Relaxed surfaces of Zn3Mg2SeS4 (Cm)

Miller indices refer to the conventional cell with roughly a = 13.0 Å, b = 3.9 Å, c = 9.6 Å, beta = 119.5°. A slab's termination, or an adsorbate's site, needn't be the most stable one. Unless it was free, the lattice is the bulk crystal's, which may come from another functional.

A (010) slab (12 Mg, 24 S, 6 Se and 18 Zn atoms), relaxed in r2SCAN+rVV10:
60
Lattice="9.5868 0 0 3.1969 11.3137 0 0 0 24.0902" pbc="T T F"
Se 7.155 0.061 6.961
S 4.053 2.318 7.021
S 10.478 4.456 6.979
S 7.192 6.679 7.053
S 3.878 9.087 7.094
Mg 9.525 6.572 7.434
Mg 6.192 8.766 7.511
Zn 3.046 4.254 7.553
Zn 6.191 2.117 7.673
Zn 12.584 11.064 7.689
Mg 3.265 1.17 9.002
Mg 9.634 3.399 8.979
Zn 6.5 5.712 9.025
Zn 9.61 10.242 8.987
Se 4.045 5.778 9.107
Zn 3.186 8.088 9.055
S 10.44 8.052 9.1
S 7.27 10.191 9.117
S 0.828 1.102 9.204
S 7.195 3.481 9.189
Se 7.196 0.082 11.037
S 4.052 2.377 11.012
S 10.469 4.559 10.991
S 7.225 6.763 11.03
S 3.974 9.114 11.047
Zn 6.384 2.408 11.125
Zn 3.219 4.561 11.075
Mg 9.672 6.866 11.098
Mg 6.432 9.072 11.135
Zn 0.056 0.022 11.157
Zn 6.448 5.678 12.933
Mg 3.28 1.209 12.992
Mg 9.627 3.415 12.956
S 7.169 3.457 13.043
Zn 3.189 8.065 12.965
Zn 9.61 10.218 13.016
S 0.833 1.106 13.06
Se 4.001 5.739 13.053
S 10.444 8.033 13.079
S 7.274 10.216 13.099
S 7.22 6.759 14.887
S 4 9.138 14.901
Se 7.24 0.121 14.983
S 4.048 2.395 14.99
Zn 6.381 2.431 15.035
S 10.465 4.534 14.973
Zn 0.108 0.055 15.065
Zn 3.218 4.585 15.103
Mg 9.657 6.827 15.089
Mg 6.439 9.055 15.111
Zn 6.192 5.407 16.401
Zn 2.996 7.773 16.417
Zn 9.438 9.911 16.537
Mg 9.387 3.11 16.579
Mg 3.133 0.916 16.656
S 0.8 1.022 17.037
S 7.073 3.43 16.996
Se 3.96 5.718 17.13
S 10.445 7.975 17.069
S 7.283 10.112 17.111

A (11-4) slab (12 Mg, 24 S, 6 Se and 18 Zn atoms), relaxed in r2SCAN+rVV10 with the first 20 atoms held:
60
Lattice="6.7843 0 0 2.233 15.9676 0 0 0 24.1897" pbc="T T F"
Zn 4.517 3.186 11.097
Se 4.455 5.619 11.125
Zn 2.136 6.429 11.111
S 2.206 8.774 11.073
Zn 6.807 9.583 11.136
S 6.848 11.933 11.087
Mg 4.552 12.744 11.09
S 4.548 15.172 11.143
Mg 0.022 0.019 11.153
S 6.725 2.446 11.16
S 1.08 5.584 13.029
S 5.722 8.742 13.044
Mg 3.426 9.554 13.046
Se 3.33 2.429 13.082
Zn 1.01 3.238 13.067
Zn 5.681 6.393 13.093
S 3.422 11.982 13.099
Mg 7.914 12.797 13.109
S 7.832 15.224 13.117
Zn 5.624 15.963 13.053
Se 6.798 12.1 7.009
S 6.907 2.302 7.122
S 4.629 5.665 7.083
S 2.269 8.952 7.109
S 4.481 15.125 7.099
Mg 4.826 3.353 7.513
Mg 2.536 6.652 7.592
Zn 7.061 9.839 7.629
Zn 0.314 0.133 7.673
Zn 4.689 12.959 7.662
Mg 1.132 3.19 9.14
Zn 5.616 6.347 9.054
Zn 3.243 9.602 9.089
Zn 7.877 12.741 9.1
Mg 5.646 15.924 9.074
S 3.425 2.387 9.194
S 1.059 5.63 9.191
Se 5.57 8.797 9.172
S 3.3 11.945 9.154
S 7.932 15.092 9.167
S 6.726 2.388 14.968
S 4.549 5.543 14.971
S 2.254 8.784 15.043
Se 4.432 15.18 15.035
Zn 6.67 0.048 15.056
Zn 4.533 3.201 15.1
Mg 2.246 6.344 15.089
S 6.691 12.029 15.073
Zn 4.45 12.729 15.101
Mg 6.741 9.591 15.151
Zn 3.757 0.261 16.514
Zn 8.117 13.065 16.515
Mg 1.409 3.303 16.642
Zn 3.631 9.778 16.56
Mg 5.858 6.535 16.723
S 7.947 15.255 17.027
S 3.576 2.429 17.062
S 1.197 5.595 17.127
S 5.585 8.849 17.137
Se 3.373 12.052 17.182

A (510) slab (12 Mg, 24 S, 6 Se and 18 Zn atoms), relaxed in r2SCAN+rVV10 with the first 20 atoms held:
60
Lattice="9.5868 0 0 -3.1949 11.2897 0 0 0 24.2954" pbc="T T F"
S 0.822 2.268 11.103
Zn 3.147 2.284 11.076
Se 0.785 9.033 11.118
S 3.934 4.493 11.16
Mg 6.38 4.452 11.231
Zn -0.023 6.738 11.183
S 7.233 6.725 11.205
Zn 3.228 8.987 11.197
Mg -3.153 11.259 11.173
S 3.993 11.209 11.261
Zn 3.147 5.666 13.035
Se 3.98 1.126 13.077
Mg 0.042 3.352 13.132
S 0.822 5.65 13.061
S 3.934 7.875 13.118
Zn -0.023 10.12 13.141
Zn 6.423 1.08 13.155
S 7.188 3.301 13.219
Mg 6.38 7.834 13.189
S -2.354 10.107 13.163
Se 0.724 2.309 7.025
S 7.183 6.817 7.097
S 0.683 9.11 7.136
S 3.929 4.541 7.234
S 4.015 11.271 7.182
Mg 6.277 4.687 7.567
Zn -0.257 7.136 7.643
Mg 3.001 9.178 7.621
Zn 9.378 0.237 7.686
Zn 2.969 2.567 7.726
Zn 0.004 3.297 9.137
Zn -0.02 10.186 9.054
Mg 6.399 1.039 9.199
S 3.941 1.118 9.201
Se 0.802 5.615 9.174
Zn 3.257 5.586 9.186
Mg 6.438 7.847 9.151
S -2.354 10.152 9.165
S 7.253 3.31 9.263
S 4.002 7.81 9.315
Se 3.994 4.493 15.029
S 0.852 9.017 14.999
S 0.861 2.19 15.12
Mg 0.038 6.734 15.14
Zn 3.187 8.997 15.064
S 3.94 11.231 15.064
Zn 3.199 2.179 15.176
Zn 6.441 4.407 15.192
S 7.177 6.645 15.163
Mg 6.388 11.205 15.204
Zn 6.136 1.393 16.528
Zn 2.954 5.939 16.616
Zn 6.202 8.112 16.614
Mg -0.13 10.357 16.716
Mg -0.157 3.583 16.779
S 3.979 1.213 17.12
S 7.094 3.337 17.125
S 0.803 5.704 17.19
Se 3.907 8.023 17.191
S -2.43 10.059 17.19

A (30-2) slab (12 Mg, 24 S, 6 Se and 18 Zn atoms), relaxed in r2SCAN+rVV10 with the first 20 atoms held:
60
Lattice="3.9081 0 0 0 27.7017 0 0 0 24.2694" pbc="T T F"
S 1.954 15.275 11.121
Zn 0 16.574 11.075
Se 1.954 26.289 11.132
Zn 0 0.039 11.167
S 1.954 4.256 11.236
Zn 0 5.561 11.221
S 1.954 9.633 11.152
Mg 0 11.073 11.214
S 1.954 20.798 11.236
Mg 0 22.239 11.209
Zn 1.954 8.266 13.033
S 0 1.325 13.109
S 0 6.967 13.079
Se 0 17.981 13.089
Zn 1.954 19.432 13.125
Mg 1.954 2.765 13.172
S 0 12.49 13.193
Mg 1.954 13.931 13.166
S 0 23.649 13.194
Zn 1.954 24.955 13.179
S 1.954 4.128 7.131
Se 1.954 15.087 7.065
S 1.954 26.152 7.109
S 1.954 9.636 7.165
S 1.954 20.837 7.207
Zn 0 5.161 7.627
Mg 0 10.847 7.616
Zn 0 16.244 7.717
Zn 0 21.864 7.716
Mg 0 27.322 7.671
Zn 1.954 24.915 9.034
Zn 1.954 8.416 9.114
Mg 1.954 2.857 9.202
Se 0 6.953 9.206
Zn 1.954 13.899 9.205
S 0 17.959 9.2
Mg 1.954 19.419 9.178
S 0 23.608 9.185
S 0 1.413 9.277
S 0 12.58 9.286
Zn 0 0 15.045
Se 1.954 9.73 15.01
S 1.954 26.397 15.013
S 1.954 20.747 15.055
S 1.954 4.166 15.162
Mg 0 5.63 15.189
Zn 0 11.186 15.173
S 1.954 15.35 15.155
Zn 0 16.666 15.189
Mg 0 22.204 15.219
Zn 1.954 18.999 16.516
Zn 1.954 2.397 16.584
Zn 1.954 8.003 16.66
Mg 1.954 13.537 16.742
Mg 1.954 24.742 16.767
S 0 17.992 17.084
Se 0 1.211 17.184
S 0 6.992 17.192
S 0 12.319 17.173
S 0 23.534 17.223
